Relaxed surfaces of La3In2Ga3O12 (Ia-3d)

Miller indices refer to the conventional cell with roughly a = 12.9 Å. A slab's termination, or an adsorbate's site, needn't be the most stable one. Unless it was free, the lattice is the bulk crystal's, which may come from another functional.

A (111) slab (36 Ga, 24 In, 36 La and 144 O atoms), relaxed in r2SCAN with the first 90 atoms held:
240
Lattice="18.3343 0 0 9.1672 15.878 0 0 0 28.7387" pbc="T T F"
O 9.38 1.182 12.44
O 5.501 7.163 12.44
O 12.62 7.532 12.44
In 4.584 2.646 12.498
In 13.751 2.646 12.498
In 9.167 10.585 12.498
In 18.334 10.585 12.498
O 18.121 4.111 12.556
O 24.048 13.638 12.556
O 12.834 14.007 12.556
O 6.299 1.41 13.008
O 8.369 3.773 13.034
O 13.964 4.75 13.008
O 10.882 5.362 13.034
O 8.25 6.743 13.034
O 7.239 9.718 13.008
La 2.292 0 13.434
La 11.459 0 13.434
Ga 8.021 1.985 13.434
La 17.188 1.985 13.434
La 3.438 5.954 13.434
Ga 12.605 5.954 13.434
O 19.465 6.866 13.382
Ga 6.875 7.939 13.434
Ga 16.043 7.939 13.434
La 12.605 9.924 13.434
Ga 21.772 9.924 13.434
O 14.549 11.466 13.382
O 20.99 13.424 13.382
La 8.021 13.893 13.434
Ga 17.188 13.893 13.434
O 11.823 2.454 13.486
O 5.381 4.412 13.486
O 10.297 9.012 13.486
O 17.417 9.135 13.834
O 20.049 10.516 13.834
O 17.537 12.105 13.834
O 16.406 6.16 13.859
O 23.131 11.128 13.859
O 15.466 14.468 13.859
O 3.666 1.871 14.311
O 14.881 2.24 14.311
O 8.954 11.767 14.311
In 9.167 5.293 14.369
In 18.334 5.293 14.369
O 21.788 8.346 14.428
O 14.668 8.715 14.428
In 13.751 13.232 14.369
In 22.918 13.232 14.369
O 18.547 14.696 14.428
O 16.619 0.069 14.905
O 0.917 1.451 14.905
O 20.262 4.426 14.88
O 12.036 11.995 14.88
O 9.965 14.358 14.905
O 22.705 15.335 14.88
La 5.729 0.662 15.305
Ga 14.897 0.662 15.305
O 8.037 1.574 15.253
Ga 2.292 2.646 15.305
Ga 11.459 2.646 15.305
Ga 5.729 4.631 15.305
La 14.897 4.631 15.305
O 12.953 6.173 15.253
O 6.512 8.131 15.253
Ga 10.313 8.601 15.305
La 19.48 8.601 15.305
La 6.875 10.585 15.305
La 16.043 10.585 15.305
Ga 10.313 12.57 15.305
La 19.48 12.57 15.305
O 17.204 3.719 15.357
O 24.846 13.04 15.357
O 12.953 14.997 15.357
O 11.095 0.867 15.73
O 10.084 3.842 15.705
O 7.452 5.224 15.705
O 4.37 5.836 15.73
O 9.965 6.812 15.705
O 12.036 9.175 15.73
In 0 0 16.241
In 9.167 0 16.241
O 18.547 6.475 16.182
In 4.584 7.939 16.241
In 13.751 7.939 16.241
O 14.668 12.456 16.182
O 21.788 12.825 16.182
O 5.714 3.053 16.299
O 12.834 3.422 16.299
O 8.954 9.403 16.299
O 20.475 5.507 8.136
O 18.615 7.415 8.084
O 15.506 11.931 8.091
O 12.897 11.317 8.157
Ga 20.404 7.333 8.272
Ga 14.504 10.451 8.283
In 18.446 5.37 8.811
O 21.603 8.498 8.788
O 14.945 8.831 8.785
In 13.849 13.121 8.808
O 16.678 4.328 8.902
O 18.501 10.583 8.869
O 13.863 15.179 8.921
O 18.473 14.417 8.97
La 17.252 8.797 9.609
La 17.467 12.583 9.574
La 12.634 0.579 9.744
La 3.631 4.596 9.7
La 11.343 10.449 9.703
La 20.629 10.517 9.812
O 23.683 15.232 9.773
O 10.588 1.484 9.928
Ga 17.169 2.906 9.907
O 19.013 3.417 9.884
O 5.202 6.029 9.895
O 11.819 8.369 9.888
O 11.814 13.679 9.856
O 6.097 9.333 10.028
Ga 12.426 15.431 9.968
O 7.289 0.664 10.106
Ga 12.815 4.841 10.145
O 14.166 5.977 10.083
Ga 7.054 2.393 10.169
O 8.24 3.684 10.204
O 11.112 5.274 10.217
O 8.195 6.947 10.232
Ga 7.707 8.639 10.189
In 18.473 15.789 10.534
In 18.236 0.075 10.641
O 12.949 3.072 10.566
O 5.443 3.156 10.6
O 18.044 6.438 10.619
In 22.868 7.916 10.592
In 13.789 8.049 10.584
O 9.24 9.552 10.561
O 22.023 12.277 10.576
O 14.896 12.94 10.641
O 21.063 6.601 11.009
O 13.575 10.213 11.012
O 16.632 10.713 11.143
O 20.463 14.955 11.121
O 19.13 9.018 11.175
O 19.316 12.029 11.21
O 3.607 0.685 11.315
O 16.022 2.823 11.32
La 10.296 3.29 11.428
La 10.331 7.2 11.42
La 6.944 5.332 11.461
La 16.033 5.393 11.501
La 24.087 11.378 11.504
La 15.082 15.192 11.513
Ga 24.039 15.219 11.547
Ga 19.418 7.248 11.59
O 15.692 7.817 11.601
O 22.079 9.611 11.627
Ga 14.957 11.334 11.585
Ga 20.753 13.173 11.553
Ga 11.404 13.251 11.648
O 17.27 14.297 11.647
Ga 19.511 3.277 11.684
O 7.914 12.135 11.767
O 2.9 3.836 11.896
O 11.099 11.471 11.866
O 10.049 14.507 11.91
O 13.54 0.597 12.028
O 19.145 1.49 12.024
O 25.775 15.825 11.962
O 15.456 6.712 16.743
O 23.233 9.999 16.737
O 20.113 10.647 16.731
O 17.415 12.064 16.736
O 16.417 15.084 16.703
O 20.971 7.613 16.997
O 17.651 9.137 17.022
O 14.443 9.814 16.964
O 14.547 0.923 17.093
O 2.757 2.833 17.062
La 7.946 3.232 17.143
La 8.003 7.356 17.125
Ga 21.861 11.203 17.083
O 10.214 12.124 17.121
Ga 17.314 3.327 17.194
La 11.571 5.266 17.157
La 20.55 5.378 17.239
La 12.741 11.261 17.225
Ga 16.045 13.273 17.18
Ga 25.172 13.316 17.152
Ga 12.612 15.111 17.184
Ga 17.217 7.296 17.268
O 19.481 14.192 17.299
La 21.803 15.24 17.26
O 4.825 0.39 17.619
O 17.58 1.511 17.585
O 15.607 3.944 17.622
O 26.591 14.427 17.588
O 10.908 15.803 17.55
O 7.125 11.575 17.767
O 9.045 1.079 18.132
O 18.741 4.004 18.132
O 12.844 7.296 18.141
O 5.627 7.431 18.128
In 18.467 10.795 18.081
O 12.448 13.547 18.139
O 23.757 14.1 18.056
In 4.569 2.572 18.208
In 13.844 2.666 18.203
In 9.097 10.621 18.187
O 12.122 1.372 18.642
Ga 5.637 5.709 18.634
Ga 11.345 8.146 18.638
Ga 10.506 1.993 18.651
O 9.99 3.743 18.738
O 4.234 4.695 18.721
O 7.422 5.326 18.721
O 10.094 6.804 18.725
O 11.086 9.874 18.723
O 6.572 2.263 18.796
O 13.124 4.569 18.783
O 7.86 9.055 18.805
Ga 19.778 13.105 18.797
La 10.262 13.826 18.84
O 22.165 11.352 18.881
O 15.875 13.628 18.946
La 1.356 1.975 18.979
La 15.023 5.857 18.971
O 17.024 6.804 18.996
La 5.737 9.786 19.048
La 15.907 15.85 18.985
La 16.081 0.218 19.154
O 21.181 13.981 19.534
O 3.365 1.883 19.77
O 14.91 1.887 19.801
In 23.037 13.042 19.778
In 9.174 5.306 19.911
O 9.057 12.063 19.957
O 9.362 15.798 20.124
Ga 7.412 12.477 20.455
O 24.86 14.042 20.535
O 17.987 1.068 20.644
O 24.3 11.427 20.695
